Relaxed structures: P-3m1 ZrS2(0001) on P42/mnm SnO2(110)

7 cells of ZrS2(0001) on 4 of SnO2(110), with [1-100] along [001]; the film is strained by +4.4% and +0.6% in the plane and −1.4% along its normal. The learned potential PET-MAD placed the film on the substrate, for up to three pairs of terminations. DFT then relaxed up to 6 Å on each side of the interface, with the rest of the substrate held and the rest of the film rigid, and the same atoms of each slab alone.

The interface (96 O, 56 S, 48 Sn and 28 Zr atoms), relaxed in r2SCAN+rVV10:
228
Lattice="-6.4097 0 0 -3.2048 -13.4405 0 0 0 56" pbc="T T F"
O -6.411 -6.72 7.291
O -3.206 -6.72 7.291
O -3.206 0 7.291
O -0.001 0 7.291
O -8.012 -11.33 8.464
O -4.807 -11.33 8.464
O -8.013 -8.841 8.461
O -4.808 -8.841 8.461
Sn -4.808 -6.724 8.456
Sn -1.603 -6.724 8.456
O -4.807 -4.609 8.464
O -1.602 -4.609 8.464
O -4.808 -2.12 8.461
O -1.603 -2.12 8.461
Sn -4.808 -0.004 8.456
Sn -1.603 -0.004 8.456
Sn -6.411 -10.085 8.726
Sn -3.206 -10.085 8.726
Sn -6.411 -3.365 8.726
Sn -3.206 -3.365 8.726
O -6.408 -6.724 9.904
O -3.203 -6.724 9.904
O -6.408 -0.004 9.904
O -3.203 -0.004 9.904
O -6.41 -10.081 10.719
O -3.205 -10.081 10.719
O -6.41 -3.361 10.719
O -3.205 -3.361 10.719
Sn -6.41 -6.723 11.95
Sn -3.205 -6.723 11.95
Sn -3.205 -0.002 11.95
Sn 0 -0.002 11.95
O -8.012 -12.128 11.997
O -4.807 -12.128 11.997
Sn -8.012 -10.083 12.039
Sn -4.808 -10.083 12.039
O -8.012 -8.038 11.998
O -4.807 -8.038 11.998
O -4.807 -5.407 11.997
O -1.602 -5.407 11.997
Sn -4.808 -3.363 12.039
Sn -1.603 -3.363 12.039
O -4.807 -1.317 11.998
O -1.603 -1.317 11.998
O -6.41 -10.08 13.296
O -3.205 -10.08 13.296
O -6.41 -3.36 13.296
O -3.205 -3.36 13.296
O -6.41 -6.72 14.044
O -3.205 -6.72 14.044
O -3.205 0 14.044
O 0 0 14.044
O -8.012 -11.386 15.35
O -4.807 -11.386 15.35
Sn -6.41 -10.08 15.35
Sn -3.205 -10.08 15.35
O -8.012 -8.774 15.35
O -4.807 -8.774 15.35
Sn -4.807 -6.72 15.35
Sn -1.602 -6.72 15.35
O -4.807 -4.666 15.35
O -1.602 -4.666 15.35
Sn -6.41 -3.36 15.35
Sn -3.205 -3.36 15.35
O -4.807 -2.054 15.35
O -1.602 -2.054 15.35
Sn -4.807 0 15.35
Sn -1.602 0 15.35
O -6.41 -6.72 16.656
O -3.205 -6.72 16.656
O -3.205 0 16.656
O 0 0 16.656
O -6.41 -10.08 17.404
O -3.205 -10.08 17.404
O -6.41 -3.36 17.404
O -3.205 -3.36 17.404
O -8.012 -12.134 18.71
O -4.807 -12.134 18.71
Sn -8.012 -10.08 18.71
Sn -4.807 -10.08 18.71
O -8.012 -8.026 18.71
O -4.807 -8.026 18.71
Sn -6.41 -6.72 18.71
Sn -3.205 -6.72 18.71
O -4.807 -5.414 18.71
O -1.602 -5.414 18.71
Sn -4.807 -3.36 18.71
Sn -1.602 -3.36 18.71
O -4.807 -1.306 18.71
O -1.602 -1.306 18.71
Sn -3.205 0 18.71
Sn 0 0 18.71
O -6.41 -10.08 20.016
O -3.205 -10.08 20.016
O -6.41 -3.36 20.016
O -3.205 -3.36 20.016
O -6.41 -6.72 20.764
O -3.205 -6.72 20.764
O -3.205 0 20.764
O 0 0 20.764
O -8.019 -11.385 22.116
O -4.812 -11.386 22.104
Sn -6.415 -10.08 22.053
Sn -3.213 -10.08 22.075
O -8.019 -8.775 22.116
O -4.812 -8.774 22.103
Sn -4.806 -6.713 22.052
Sn -1.603 -6.711 22.051
O -4.81 -4.677 22.056
O -1.6 -4.675 22.052
Sn -6.41 -3.357 22.062
Sn -3.205 -3.362 22.063
O -4.805 -2.044 22.052
O -1.605 -2.043 22.055
Sn -4.808 -0.009 22.051
Sn -1.601 -0.006 22.052
O -9.613 -13.438 23.394
O -6.41 -13.391 23.382
O -6.41 -6.768 23.382
O -3.203 -6.722 23.394
O -6.428 -10.079 24.15
O -6.414 -3.352 24.081
O -3.209 -3.365 24.081
O -3.241 -10.079 24.18
Sn -6.402 -13.38 25.405
Sn -8.024 -10.079 25.412
Sn -6.403 -6.778 25.404
Sn -3.196 -6.654 25.422
Sn -6.401 -0.064 25.422
O -4.77 -12.115 25.541
Sn -4.876 -10.079 25.473
O -4.771 -8.042 25.542
O -1.541 -5.471 25.526
Sn -4.82 -3.359 25.468
Sn -1.615 -3.358 25.468
O -4.746 -1.246 25.527
O -8.044 -12.13 25.611
O -8.043 -8.028 25.612
O -4.854 -5.48 25.567
O -1.649 -1.237 25.568
O -3.222 -3.523 26.628
O -6.427 -3.194 26.628
O -3.221 -10.079 26.778
O -6.516 -10.08 26.853
S -5.981 -12.477 28.388
S -2.971 -10.08 28.441
S -5.981 -7.684 28.39
S -2.87 -6.124 28.579
S -6.074 -0.595 28.578
S -6.066 -4.31 28.876
S -2.863 -2.41 28.877
Zr -6.836 -10.081 28.99
Zr -3.947 -12.191 29.988
Zr -3.947 -7.968 29.991
Zr -7.2 -6.217 30.148
Zr -3.995 -0.502 30.147
Zr -3.974 -4.252 30.197
Zr -0.769 -2.468 30.196
S -5.104 -10.08 30.9
S -8.095 -11.743 30.99
S -8.093 -8.418 30.989
S -4.963 -6.322 31.531
S -1.758 -0.397 31.529
S -1.795 -4.362 31.594
S -5 -2.357 31.595
S -6.019 -12.001 34.432
S -2.814 -10.081 34.432
S -6.019 -8.161 34.432
S -2.814 -6.24 34.432
S -6.019 -4.32 34.432
S -2.814 -2.4 34.432
S -6.019 -0.48 34.432
Zr -3.867 -12 35.833
Zr -7.072 -10.079 35.833
Zr -3.867 -8.159 35.833
Zr -7.072 -6.239 35.833
Zr -3.867 -4.319 35.833
Zr -0.662 -2.399 35.833
Zr -3.867 -0.479 35.833
S -8.127 -12 37.234
S -4.922 -10.08 37.234
S -8.127 -8.16 37.234
S -4.922 -6.24 37.234
S -1.717 -4.32 37.234
S -4.922 -2.4 37.234
S -1.717 -0.48 37.234
S -6.019 -12.001 40.207
S -2.814 -10.081 40.207
S -6.019 -8.161 40.207
S -2.814 -6.24 40.207
S -6.019 -4.32 40.207
S -2.814 -2.4 40.207
S -6.019 -0.48 40.207
Zr -3.867 -12 41.608
Zr -7.072 -10.079 41.608
Zr -3.867 -8.159 41.608
Zr -7.072 -6.239 41.608
Zr -3.867 -4.319 41.608
Zr -0.662 -2.399 41.608
Zr -3.867 -0.479 41.608
S -8.127 -12 43.009
S -4.922 -10.08 43.009
S -8.127 -8.16 43.009
S -4.922 -6.24 43.009
S -1.717 -4.32 43.009
S -4.922 -2.4 43.009
S -1.717 -0.48 43.009
S -5.973 -11.994 45.949
S -2.769 -10.074 45.949
S -5.973 -8.154 45.949
S -2.769 -6.234 45.949
S -5.973 -4.314 45.949
S -2.768 -2.394 45.949
S -5.973 -0.474 45.949
Zr -3.823 -12.001 47.346
Zr -7.028 -10.081 47.346
Zr -3.823 -8.161 47.346
Zr -7.027 -6.241 47.346
Zr -3.823 -4.321 47.346
Zr -0.618 -2.4 47.346
Zr -3.823 -0.48 47.346
S -8.076 -11.994 48.74
S -4.871 -10.074 48.74
S -8.076 -8.154 48.74
S -4.871 -6.234 48.74
S -1.666 -4.313 48.74
S -4.871 -2.393 48.74
S -1.666 -0.473 48.74

The strained slab of P-3m1 ZrS2(0001) alone (56 S and 28 Zr atoms), relaxed in r2SCAN+rVV10:
84
Lattice="-6.4097 0 0 -3.2048 -13.4405 0 0 0 33.6" pbc="T T F"
S -6.107 -12.003 6.784
S -2.902 -10.083 6.784
S -6.107 -8.163 6.784
S -2.902 -6.243 6.784
S -6.107 -4.323 6.784
S -2.902 -2.403 6.784
S -6.107 -0.483 6.784
Zr -3.95 -12.006 8.181
Zr -7.155 -10.086 8.181
Zr -3.95 -8.166 8.181
Zr -7.155 -6.246 8.181
Zr -3.95 -4.326 8.181
Zr -0.745 -2.406 8.181
Zr -3.95 -0.486 8.181
S -8.211 -12.003 9.577
S -5.006 -10.083 9.577
S -8.211 -8.163 9.577
S -5.006 -6.243 9.577
S -1.802 -4.323 9.577
S -5.006 -2.403 9.577
S -1.802 -0.482 9.577
S -6.049 -12.003 12.508
S -2.844 -10.083 12.508
S -6.049 -8.163 12.508
S -2.844 -6.243 12.508
S -6.049 -4.322 12.508
S -2.844 -2.402 12.508
S -6.049 -0.482 12.508
Zr -3.897 -12.002 13.908
Zr -7.101 -10.082 13.908
Zr -3.897 -8.162 13.908
Zr -7.101 -6.242 13.908
Zr -3.897 -4.321 13.908
Zr -0.692 -2.401 13.908
Zr -3.897 -0.481 13.908
S -8.156 -12.002 15.309
S -4.952 -10.082 15.309
S -8.156 -8.162 15.309
S -4.952 -6.242 15.309
S -1.747 -4.322 15.309
S -4.952 -2.402 15.309
S -1.747 -0.482 15.309
S -6.049 -12.003 18.282
S -2.844 -10.083 18.282
S -6.049 -8.163 18.282
S -2.844 -6.243 18.282
S -6.049 -4.322 18.282
S -2.844 -2.402 18.282
S -6.049 -0.482 18.282
Zr -3.897 -12.002 19.683
Zr -7.101 -10.082 19.683
Zr -3.897 -8.162 19.683
Zr -7.101 -6.242 19.683
Zr -3.897 -4.321 19.683
Zr -0.692 -2.401 19.683
Zr -3.897 -0.481 19.683
S -8.156 -12.002 21.084
S -4.952 -10.082 21.084
S -8.156 -8.162 21.084
S -4.952 -6.242 21.084
S -1.747 -4.322 21.084
S -4.952 -2.402 21.084
S -1.747 -0.482 21.084
S -6.003 -11.996 24.024
S -2.798 -10.077 24.024
S -6.003 -8.156 24.024
S -2.798 -6.236 24.024
S -6.003 -4.316 24.024
S -2.798 -2.396 24.024
S -6.003 -0.476 24.024
Zr -3.853 -12.003 25.421
Zr -7.057 -10.083 25.421
Zr -3.852 -8.163 25.421
Zr -7.057 -6.243 25.421
Zr -3.853 -4.323 25.421
Zr -0.648 -2.403 25.421
Zr -3.853 -0.482 25.421
S -8.106 -11.996 26.816
S -4.901 -10.076 26.816
S -8.106 -8.156 26.816
S -4.901 -6.236 26.816
S -1.696 -4.316 26.816
S -4.901 -2.396 26.816
S -1.696 -0.475 26.816
